Relaxed surfaces of BaBeHF3 (Pnma)

Miller indices refer to the conventional cell with roughly a = 8.8 Å, b = 5.3 Å, c = 7.0 Å. A slab's termination, or an adsorbate's site, needn't be the most stable one. Unless it was free, the lattice is the bulk crystal's, which may come from another functional.

A (210) slab (16 Ba, 16 Be, 48 F and 16 H atoms), relaxed in r2SCAN:
96
Lattice="6.9911 0 0 0 13.7324 0 0 0 29.1517" pbc="T T F"
F 5.674 0.981 7.886
F 4.813 7.847 7.886
F 4.611 3.307 8.404
F 5.876 10.174 8.404
Be 5.605 2.171 8.824
Be 4.881 9.037 8.824
F 2.493 0.273 9.016
F 1.003 7.139 9.016
Ba 5.634 5.714 9.143
Ba 4.853 12.58 9.143
H 6.859 2.855 9.218
H 3.032 5.613 9.187
H 3.627 9.721 9.218
H 0.464 12.479 9.187
Ba 2.463 2.802 9.94
Be 1.99 6.315 9.891
Ba 1.032 9.668 9.94
Be 1.506 13.182 9.891
F 4.914 1.52 10.132
F 5.573 8.386 10.132
F 1.092 5.198 10.562
F 2.403 12.064 10.562
F 1.014 0.402 11.043
F 2.482 7.268 11.043
F 4.362 4.134 11.292
F 6.125 11 11.292
F 5.704 6.147 11.823
F 4.783 13.013 11.823
F 1.273 3.124 12.358
F 2.223 9.99 12.358
Ba 5.955 1.59 12.509
Be 4.794 5.034 12.459
Ba 4.531 8.456 12.509
Be 5.693 11.9 12.459
H 3.272 1.72 12.582
H 0.223 8.586 12.582
H 3.761 5.681 13.237
H 6.726 12.547 13.237
Be 2.215 2.34 13.34
Ba 1.085 5.721 13.253
Be 1.281 9.207 13.34
Ba 2.411 12.588 13.253
F 5.72 4.195 13.395
F 4.767 11.061 13.395
F 1.3 1.231 13.971
F 2.195 8.097 13.971
F 2.601 3.308 14.469
F 0.894 10.174 14.469
F 6.097 6.86 14.683
F 4.39 13.727 14.683
F 5.691 2.071 15.181
F 4.796 8.937 15.181
Be 4.777 0.962 15.811
F 2.224 5.974 15.756
Be 5.71 7.828 15.811
F 1.271 12.84 15.756
Ba 4.58 4.447 15.899
H 0.265 4.487 15.915
Ba 5.906 11.313 15.899
H 3.231 11.353 15.915
H 3.719 1.583 16.57
Ba 1.036 1.713 16.642
H 6.768 8.449 16.57
Ba 2.46 8.579 16.642
Be 1.298 5.135 16.693
Be 2.197 12.001 16.693
F 5.719 0.179 16.794
F 4.768 7.045 16.794
F 2.208 4.022 17.329
F 1.287 10.888 17.329
F 0.866 6.034 17.86
F 2.629 12.9 17.86
F 5.977 2.9 18.108
F 4.51 9.766 18.108
F 4.588 4.97 18.59
F 5.899 11.837 18.59
F 2.077 1.782 19.019
F 1.418 8.648 19.019
Ba 4.528 0.501 19.211
Ba 5.959 7.367 19.211
Be 5.485 3.853 19.26
Be 5.001 10.719 19.26
H 0.132 0.447 19.934
H 3.364 7.313 19.934
Ba 2.138 4.454 20.009
H 6.527 4.555 19.965
Ba 1.357 11.321 20.009
H 3.96 11.422 19.965
F 4.498 3.03 20.136
F 5.988 9.896 20.136
Be 1.386 1.131 20.327
Be 2.11 7.997 20.327
F 1.115 6.861 20.748
F 2.38 13.727 20.748
F 1.317 2.321 21.266
F 2.178 9.187 21.266

A (001) slab (8 Ba, 8 Be, 24 F and 8 H atoms), relaxed in r2SCAN:
48
Lattice="5.2584 0 0 0 8.8304 0 0 0 29.2593" pbc="T T F"
H 3.944 5.998 7.932
F 3.944 3.494 8.655
F 2.66 0.678 8.942
F 5.228 0.678 8.942
Ba 1.315 7.264 8.944
Be 3.944 4.97 8.985
Be 3.944 0.535 9.796
F 2.682 5.215 9.918
F 5.206 5.215 9.918
Ba 1.315 2.754 9.992
F 3.944 7.88 10.309
H 3.944 1.54 10.847
H 1.315 7.294 11.462
F 1.315 0.957 12.005
Ba 3.944 6.044 12.262
F 0.072 3.678 12.37
F 2.557 3.678 12.37
Be 1.315 8.323 12.479
Be 1.315 3.889 13.293
F 0.068 8.107 13.39
F 2.561 8.107 13.39
Ba 3.944 1.644 13.512
F 1.315 5.365 13.746
H 1.315 2.878 14.328
H 3.944 5.952 14.932
F 3.944 3.465 15.513
Ba 1.315 7.187 15.748
F 2.697 0.724 15.869
F 5.191 0.724 15.869
Be 3.944 4.941 15.966
Be 3.944 0.507 16.781
F 2.701 5.152 16.89
F 5.187 5.152 16.89
Ba 1.315 2.787 16.997
F 3.944 7.873 17.255
H 3.944 1.537 17.797
H 1.315 7.29 18.412
F 1.315 0.951 18.95
F 0.053 3.615 19.342
F 2.577 3.615 19.342
Ba 3.944 6.076 19.267
Be 1.315 8.296 19.463
Ba 3.944 1.567 20.315
Be 1.315 3.861 20.274
F 0.031 8.153 20.318
F 2.599 8.153 20.318
F 1.315 5.337 20.604
H 1.315 2.832 21.327

A (211) slab (16 Ba, 16 Be, 48 F and 16 H atoms), relaxed in r2SCAN with the first 40 atoms held:
96
Lattice="8.748 0 0 -2.4263 12.1908 0 0 0 28.2706" pbc="T T F"
Ba 0.078 6.414 11.938
Be 1.846 9.41 12.084
H 0.214 1.809 12.238
F -1.829 11.014 12.179
F -1.529 8.536 12.289
Be 8.115 2.961 12.455
Ba 4.296 11.961 12.514
F 6.631 2.487 12.62
F 4.543 4.511 12.607
Ba 4.452 7.228 12.713
Be 3.059 4.037 12.771
F 1.529 10.653 12.938
H 2.212 5.189 12.988
F 1.829 8.175 13.047
Be -1.846 9.779 13.143
Ba 2.348 0.584 13.289
F 5.418 9.638 13.625
F -0.316 3.875 13.655
H 6.586 6.239 13.988
F 3.042 3.136 14.052
F 4.971 0.965 14.218
H -0.999 10.052 14.283
F 8.329 0.226 14.616
F 0.169 6.653 14.646
Ba 5.665 3.516 14.982
Be 7.433 6.513 15.128
F 3.758 8.116 15.223
F 4.058 5.638 15.333
H 3.375 11.103 15.282
Be 4.954 0.064 15.499
Ba 1.135 9.063 15.558
F 1.382 1.614 15.651
F 1.044 11.78 15.664
Be -0.102 1.14 15.815
Ba 1.291 4.331 15.757
H 7.799 2.292 16.032
F 7.116 7.756 15.982
F 7.416 5.278 16.091
Be 3.741 6.882 16.187
Ba 5.509 9.878 16.333
H 4.304 11.68 7.844
F 2.473 7.023 8.263
F 0.355 0.158 8.542
F 6.208 5.666 8.691
Be 7.565 0.096 8.856
Ba 3.193 9.351 9.004
F 3.677 1.715 9.077
F 1.313 11.264 9.097
H 3.345 4.765 9.161
F 7.245 1.528 9.43
Be 2.488 5.95 9.373
H 5.481 8.078 9.504
Ba 1.18 2.653 9.556
Be 6.396 6.857 9.604
F -0.938 7.516 9.61
F 1.089 5.314 9.674
Ba -1.163 10.131 9.799
Be 3.72 0.411 9.914
Ba 5.447 3.569 10.13
F 5.067 11.204 10.066
F 2.297 0.356 10.637
F 2.861 6.795 10.673
H 4.746 0.547 10.944
H 1.032 9.17 10.92
F 6.213 6.19 11.052
F -0.641 3.836 11.158
F 2.769 3.079 11.593
F 3.346 9.559 11.609
F 5.244 1.022 16.677
F 2.241 6.732 16.662
F 8.655 0.265 17.113
F -0.626 10.102 17.218
H 3.267 3.554 17.327
H 4.556 7.122 17.35
F 5.717 3.744 17.633
F 2.726 9.496 17.598
Ba 2.566 0.532 18.141
F 0.52 5.087 18.204
Be 4.294 3.69 18.357
Ba 6.75 6.16 18.472
F 4.498 10.977 18.596
Ba 6.833 1.448 18.714
F 6.525 8.776 18.66
Be -0.809 9.435 18.666
F 0.769 2.573 18.84
H 0.106 8.214 18.766
Be 3.099 10.342 18.898
H 2.242 11.527 19.11
F 4.336 2.385 19.194
F 4.274 5.027 19.174
Ba 2.394 6.941 19.266
Be 0.449 4.004 19.415
F -0.621 10.626 19.58
F 7.658 3.942 19.729
F 3.114 9.268 20.007
H 1.283 4.611 20.427

A (111) slab (12 Ba, 12 Be, 36 F and 12 H atoms), relaxed in r2SCAN with the first 28 atoms held:
72
Lattice="8.748 0 0 3.1609 9.7793 0 0 0 27.1493" pbc="T T F"
H 7.799 6.084 11.508
Be 4.954 3.801 11.695
Be 8.646 4.922 11.66
H 5.801 2.639 11.847
F 3.47 3.402 11.998
H 3.425 7.394 12.131
F 5.271 5.043 12.55
F 5.756 7.992 12.627
Ba 3.561 0.787 12.743
F 9.345 9.562 12.72
Be 4.272 8.008 13.129
Ba 7.935 1.802 13.227
F 8.629 4.464 13.158
F 9.645 7.241 13.596
F 3.955 9.456 13.553
Ba 2.504 5.115 13.923
F 1.81 2.453 13.991
Be 9.328 8.689 14.021
Ba 6.878 6.131 14.406
F 4.255 7.135 14.429
F 7.844 8.705 14.522
F 5.168 1.874 14.599
H 10.175 9.303 15.018
F 6.969 3.516 15.151
H 4.639 4.279 15.302
Be 1.793 1.995 15.489
Be 5.485 3.116 15.455
H 2.64 0.833 15.642
H 9.096 4.432 7.825
F 6.744 5.069 8.222
Be 8.188 5.407 8.215
H 6.583 9.067 8.311
F 8.546 6.683 8.818
F 9.028 9.76 8.794
F 9.264 1.694 8.898
Ba 6.666 2.451 9.117
Be 4.323 0.005 9.151
F 4.065 1.588 9.324
F 3.108 6.191 9.4
Ba 2.321 3.666 9.536
F 3.937 9.062 9.848
Ba 5.556 7.03 10.029
Be 0.596 0.771 10.14
F 4.993 4.217 10.186
Ba 10.152 7.93 10.527
F 7.419 9.132 10.593
F 8.346 3.717 10.744
F 7.872 0.822 10.772
H 1.516 1.384 11.107
F 10.136 5.308 11.389
F 9.052 1.61 15.76
H 8.924 5.534 16.043
F 2.094 3.2 16.405
F 2.568 6.096 16.377
F 6.182 7.565 16.556
Ba 3.449 8.767 16.622
F 5.447 2.701 16.964
Be 9.843 6.147 17.009
Ba 8.044 9.667 17.12
F 9.663 7.635 17.301
Ba 8.118 3.252 17.613
F 7.332 0.727 17.75
F 6.375 5.329 17.826
Ba 3.774 4.466 18.033
Be 6.117 6.912 17.998
F 1.894 0.234 18.331
F 9.924 5.224 18.251
F 4.572 6.937 18.355
H 7.018 7.631 18.838
Be 2.252 1.511 18.934
F 3.696 1.849 18.927
H 1.344 2.486 19.324
